Relaxed surfaces of Sr3Fe2O7 (I4/mmm)

Miller indices refer to the conventional cell with roughly a = 3.9 Å, c = 20.1 Å. A slab's termination, or an adsorbate's site, needn't be the most stable one. Unless it was free, the lattice is the bulk crystal's, which may come from another functional.

A (001) slab (4 Fe, 14 O and 6 Sr atoms), relaxed in r2SCAN:
24
Lattice="3.8242 0 0 0 3.8242 0 0 0 33.2111" pbc="T T F"
O 0 0 7.733
Sr 1.912 1.912 7.935
Fe 0 0 9.626
O 1.912 0 9.648
O 0 1.912 9.648
O 0 0 11.561
Sr 1.912 1.912 11.587
Fe 0 0 13.518
O 1.912 0 13.488
O 0 1.912 13.488
Sr 1.912 1.912 15.259
O 0 0 15.448
O 1.912 1.912 17.763
Sr 0 0 17.952
O 1.912 0 19.723
O 0 1.912 19.723
Fe 1.912 1.912 19.693
Sr 0 0 21.624
O 1.912 1.912 21.65
O 1.912 0 23.563
O 0 1.912 23.563
Fe 1.912 1.912 23.585
Sr 0 0 25.276
O 1.912 1.912 25.478

A (100) slab (12 Fe, 42 O and 18 Sr atoms), relaxed in r2SCAN:
72
Lattice="3.8242 0 0 0 20.1296 0 0 0 24.9606" pbc="T T F"
O 1.912 8.064 7.556
O 1.912 12.065 7.556
O 0 0 7.769
O 1.912 1.865 7.801
Sr 0 6.222 7.808
Sr 0 10.065 7.789
Sr 0 13.907 7.808
O 1.912 18.264 7.801
Fe 0 1.893 7.853
O 0 3.725 7.893
O 0 16.405 7.893
Fe 0 18.237 7.853
Fe 1.912 8.08 9.441
O 1.912 10.065 9.435
Fe 1.912 12.05 9.441
O 1.912 6.101 9.475
O 0 8.116 9.472
O 0 12.014 9.472
O 1.912 14.029 9.475
Sr 1.912 0 9.656
Sr 1.912 3.592 9.667
Sr 1.912 16.538 9.667
O 0 1.82 9.803
O 0 18.309 9.803
O 1.912 8.107 11.367
Sr 0 10.065 11.42
O 1.912 12.023 11.367
Sr 0 6.357 11.479
Sr 0 13.772 11.479
O 0 3.859 11.622
O 0 16.271 11.622
O 0 0 11.748
Fe 0 1.923 11.672
O 1.912 1.902 11.676
Fe 0 18.206 11.672
O 1.912 18.228 11.676
O 1.912 10.065 13.212
O 1.912 6.206 13.339
Fe 1.912 8.142 13.289
O 0 8.163 13.285
O 0 11.966 13.285
Fe 1.912 11.988 13.289
O 1.912 13.923 13.339
Sr 1.912 0 13.541
Sr 1.912 3.708 13.482
Sr 1.912 16.422 13.482
O 0 1.958 13.593
O 0 18.172 13.593
O 1.912 8.245 15.158
O 1.912 11.885 15.158
Sr 0 6.473 15.294
Sr 0 10.065 15.305
Sr 0 13.656 15.294
O 0 0 15.525
O 1.912 1.949 15.488
Fe 0 1.985 15.52
O 0 3.964 15.486
O 0 16.165 15.486
Fe 0 18.145 15.52
O 1.912 18.18 15.488
O 1.912 6.34 17.068
Fe 1.912 8.172 17.108
Fe 1.912 11.958 17.108
O 1.912 13.79 17.068
Sr 1.912 0 17.171
Sr 1.912 3.842 17.153
O 0 8.199 17.16
O 1.912 10.065 17.192
O 0 11.93 17.16
Sr 1.912 16.287 17.153
O 0 2.001 17.405
O 0 18.129 17.405

A (101) slab (12 Fe, 42 O and 18 Sr atoms), relaxed in r2SCAN:
72
Lattice="3.8242 0 0 0 20.4896 0 0 0 26.6711" pbc="T T F"
O 1.912 9.976 7.719
O 1.912 0.982 7.912
O 0 11.67 8.117
Fe 0 1.425 8.161
Fe 1.912 11.626 8.186
O 0 3.171 8.693
O 1.912 13.408 8.702
Sr 0 5.532 9.032
Sr 1.912 15.761 9.04
O 1.912 7.197 9.202
O 0 17.514 9.215
Sr 0 9.263 9.346
Sr 1.912 19.425 9.679
O 0 0.653 9.902
O 1.912 11.074 10.044
Sr 1.912 2.552 10.309
Sr 0 12.841 10.328
O 1.912 5.017 10.743
O 0 15.299 10.736
Fe 1.912 6.967 11.012
O 0 6.934 11.079
Fe 0 17.19 11.059
O 1.912 17.183 11.104
O 1.912 8.782 11.383
O 0 19.01 11.445
O 1.912 0.423 11.825
O 0 10.675 11.828
Fe 1.912 10.737 11.837
Fe 0 0.472 11.871
O 0 2.382 12.171
O 1.912 12.628 12.261
Sr 0 4.857 12.634
Sr 1.912 15.1 12.671
O 1.912 6.599 12.951
O 0 16.853 12.985
Sr 0 8.473 13.272
Sr 1.912 18.692 13.399
O 0 0.076 13.72
O 1.912 10.311 13.686
Sr 1.912 1.819 14.037
Sr 0 12.065 14
O 0 14.537 14.41
O 1.912 4.294 14.5
Fe 1.912 6.204 14.8
O 0 6.252 14.846
Fe 0 16.428 14.834
O 1.912 16.49 14.843
O 1.912 8.155 15.226
O 0 18.384 15.288
O 0 9.982 15.567
Fe 1.912 9.975 15.613
O 1.912 20.232 15.592
Fe 0 20.198 15.659
O 0 1.659 15.929
O 1.912 11.866 15.935
Sr 1.912 14.324 16.344
Sr 0 4.123 16.363
O 0 16.091 16.627
O 1.912 6.023 16.77
Sr 0 7.74 16.992
Sr 1.912 17.902 17.325
O 1.912 9.651 17.456
O 0 19.969 17.469
Sr 1.912 1.144 17.639
Sr 0 11.404 17.631
O 1.912 3.505 17.978
O 0 13.757 17.969
Fe 1.912 5.251 18.51
Fe 0 15.539 18.486
O 1.912 15.495 18.554
O 0 5.693 18.759
O 0 17.189 18.952

A (111) slab (16 Fe, 56 O and 24 Sr atoms), relaxed in r2SCAN:
96
Lattice="5.4083 0 0 2.7041 20.3104 0 0 0 26.95" pbc="T T F"
O 2.929 9.195 7.869
O 6.642 12.075 7.887
Sr 2.741 3.572 8.154
O 2.728 5.925 8.397
Fe 2.765 7.674 8.627
Sr 5.446 9.852 8.729
O 3.922 18.249 8.776
Fe 2.5 12.136 9.035
O 4.042 1.846 9.13
O 1.412 1.871 9.107
Sr 5.348 13.745 9.249
O 2.701 13.919 9.318
O 5.424 16.225 9.623
O 4.061 11.632 9.744
Sr 2.681 16.345 9.677
O 1.391 7.99 9.756
O 4.116 7.87 9.873
Fe 5.239 18.077 9.881
Sr 2.728 20.128 10.03
O 5.465 19.982 10.076
Fe 2.717 1.548 10.287
O 6.861 11.543 10.434
Sr 5.431 3.26 10.748
O 2.732 3.469 10.667
Sr 2.733 5.902 11.043
O 6.77 17.966 10.986
O 5.45 5.715 11.064
Fe 5.437 7.58 11.158
O 5.37 9.665 11.392
O 4.064 17.879 11.401
Sr 2.73 9.552 11.492
O 1.401 1.319 11.671
O 4.06 1.341 11.739
Fe 5.406 11.488 11.684
O 5.385 13.444 11.778
Sr 2.664 13.279 11.981
O 2.675 15.754 12.267
Sr 5.382 15.964 12.302
O 1.348 7.564 12.465
Fe 2.649 17.704 12.542
O 4.061 7.55 12.553
O 4.007 11.394 12.841
Sr 5.416 19.637 12.806
O 2.693 19.549 12.856
Fe 5.426 1.206 13.063
O 6.712 11.346 13.182
Sr 2.721 2.905 13.279
O 5.428 3.142 13.325
O 2.724 5.393 13.634
Sr 5.425 5.629 13.68
O 6.713 17.498 13.777
Fe 2.721 7.329 13.896
O 2.693 9.295 14.104
O 4.008 17.452 14.117
Sr 5.415 9.207 14.152
O 1.356 0.984 14.406
Fe 2.648 11.14 14.417
O 4.052 0.971 14.494
Sr 5.382 12.881 14.656
O 2.674 13.091 14.692
Sr 2.665 15.566 14.977
O 1.354 7.195 15.221
O 5.386 15.4 15.181
O 4.104 7.216 15.289
Fe 5.409 17.357 15.272
Sr 2.732 19.293 15.467
O 4.063 10.966 15.558
O 5.37 19.18 15.567
Fe 2.733 0.955 15.802
Sr 5.437 2.633 15.916
O 2.745 2.819 15.896
O 6.769 10.878 15.973
Sr 2.727 5.275 16.211
O 5.436 5.065 16.292
O 6.863 17.302 16.525
Fe 5.42 6.987 16.672
Sr 2.727 8.717 16.929
O 5.463 8.863 16.885
O 1.412 0.663 17.087
Fe 5.239 10.768 17.078
O 4.095 0.546 17.202
O 4.063 17.213 17.217
Sr 2.681 12.5 17.281
O 5.423 12.619 17.335
O 2.702 14.925 17.639
Sr 5.349 15.101 17.708
O 1.338 6.69 17.83
O 4.115 6.663 17.853
Fe 2.501 16.709 17.924
O 3.921 10.596 18.184
Sr 5.45 18.993 18.229
Fe 5.47 0.859 18.332
O 5.434 2.608 18.563
Sr 5.446 4.962 18.805
O 6.644 16.768 19.072
O 2.923 19.647 19.088

A (101) slab (12 Fe, 42 O and 18 Sr atoms), relaxed in r2SCAN with the first 30 atoms held:
72
Lattice="3.8242 0 0 0 20.4896 0 0 0 26.3134" pbc="T T F"
O 0 7.649 11.099
Fe 1.912 7.621 11.094
Fe 0 17.866 11.094
O 1.912 17.893 11.099
O 1.912 9.531 11.457
O 0 19.776 11.457
Fe 0 1.196 11.82
O 1.912 1.169 11.815
O 0 11.414 11.815
Fe 1.912 11.441 11.82
O 0 3.091 12.18
O 1.912 13.336 12.18
Sr 0 5.554 12.648
Sr 1.912 15.799 12.648
O 1.912 7.292 12.978
O 0 17.536 12.978
Sr 0 9.174 13.336
Sr 1.912 19.419 13.336
O 0 0.812 13.693
O 1.912 11.057 13.693
Sr 1.912 2.549 14.023
Sr 0 12.794 14.023
O 1.912 5.012 14.491
O 0 15.257 14.491
O 0 6.935 14.856
Fe 1.912 6.907 14.851
Fe 0 17.152 14.851
O 1.912 17.18 14.856
O 1.912 8.817 15.214
O 0 19.062 15.214
O 0 0.395 7.718
O 1.912 10.64 7.718
O 1.912 2.082 8.091
O 0 12.327 8.091
Fe 0 2.045 8.171
Fe 1.912 12.29 8.171
O 0 3.828 8.67
O 1.912 14.073 8.67
Sr 0 6.199 9.048
Sr 1.912 16.444 9.048
O 1.912 7.873 9.273
O 0 18.117 9.273
Sr 0 9.911 9.409
Sr 1.912 20.156 9.409
O 0 1.501 10.022
O 1.912 11.746 10.022
Sr 1.912 3.278 10.306
Sr 0 13.523 10.306
O 1.912 5.702 10.797
O 0 15.947 10.797
Fe 0 0.447 15.604
O 1.912 0.436 15.566
O 0 10.681 15.566
Fe 1.912 10.692 15.604
O 0 2.367 15.96
O 1.912 12.612 15.96
Sr 0 4.822 16.386
Sr 1.912 15.067 16.386
O 1.912 6.713 16.805
O 0 16.958 16.805
Sr 0 8.441 17.011
Sr 1.912 18.686 17.011
O 0 0.095 17.463
O 1.912 10.34 17.463
Sr 1.912 1.822 17.627
Sr 0 12.067 17.627
O 1.912 4.183 18.002
O 0 14.428 18.002
Fe 1.912 5.929 18.546
Fe 0 16.174 18.546
O 0 6.374 18.798
O 1.912 16.619 18.798

A (110) slab (16 Fe, 56 O and 24 Sr atoms), relaxed in r2SCAN:
96
Lattice="5.4083 0 0 0 20.1296 0 0 0 26.2165" pbc="T T F"
O 1.485 8.001 7.806
O 1.411 1.909 7.863
O 4.048 1.893 7.875
O 1.237 18.243 7.995
O 5.327 10.597 8.308
Fe 2.724 1.914 8.887
Sr 2.765 6.18 8.949
Fe 0.201 7.842 8.928
O 5.403 13.955 8.923
O 0.028 6.047 9
Sr 2.636 9.992 8.971
Sr 0.029 0.078 9.053
Sr 0.028 3.566 9.059
Fe 5.377 12.135 9.077
O 2.736 16.352 9.108
Sr 0.003 16.483 9.116
Fe 2.554 18.245 9.108
O 2.734 3.749 9.2
Sr 2.687 13.973 9.182
O 2.761 20.112 9.153
O 4.063 8.189 9.771
O 1.433 11.942 10.12
O 3.961 11.995 10.172
O 4.085 18.235 10.239
O 1.268 8.281 10.394
O 1.335 1.857 10.529
O 4.103 1.872 10.554
O 1.366 18.217 10.641
O 2.702 6.221 11.502
O 2.753 10.006 11.607
O 2.67 14.007 11.643
Sr 2.721 3.646 11.75
Sr 0.024 6.351 11.706
Fe 2.696 8.121 11.659
Fe 2.689 12.008 11.718
Sr 2.722 0.013 11.775
Fe 0.018 1.942 11.782
O 0.016 3.946 11.838
Sr 5.39 10.043 11.762
Sr 5.39 13.796 11.82
O 5.388 16.247 11.767
Sr 2.697 16.49 11.814
Fe 5.363 18.193 11.791
O 0.006 20.028 11.896
O 4.071 8.09 12.82
O 1.301 11.957 12.981
O 4.063 11.981 13.018
O 1.371 8.108 13.133
O 4.037 18.171 13.085
O 1.342 1.916 13.206
O 4.105 1.894 13.229
O 1.337 18.154 13.398
O 5.401 9.964 14.321
Sr 0.017 3.73 14.4
O 0.02 6.183 14.45
Sr 2.71 6.425 14.404
Fe 0.044 8.129 14.426
Sr 2.685 10.078 14.444
Fe 5.387 12.007 14.436
O 5.392 14.011 14.38
Fe 2.719 1.944 14.5
Sr 2.685 13.711 14.469
Sr 5.384 16.416 14.512
Sr 0.019 20.108 14.456
O 2.734 3.943 14.576
Fe 2.713 18.185 14.559
O 2.657 20.07 14.609
O 2.706 16.286 14.717
O 4.042 8.153 15.577
O 1.302 11.937 15.66
O 4.07 11.921 15.693
O 4.142 18.346 15.824
O 1.323 8.17 15.979
O 1.459 1.924 16.062
O 3.988 1.881 16.08
O 1.348 18.256 16.452
Sr 2.724 3.908 17.036
O 2.674 13.814 17.019
Fe 0.032 2.071 17.141
O 2.672 6.288 17.11
Sr 5.406 6.418 17.101
Fe 2.854 8.18 17.11
O 2.646 10.047 17.066
Sr 5.379 10.143 17.166
Sr 5.381 13.631 17.16
O 5.383 16.112 17.216
Sr 2.781 20.059 17.245
O 0.007 3.892 17.292
Fe 2.686 11.979 17.332
Sr 2.644 16.245 17.27
Fe 5.209 17.907 17.291
O 0.061 0.532 17.91
O 4.171 8.178 18.223
O 1.36 11.957 18.341
O 3.997 11.974 18.358
O 3.925 18.063 18.413
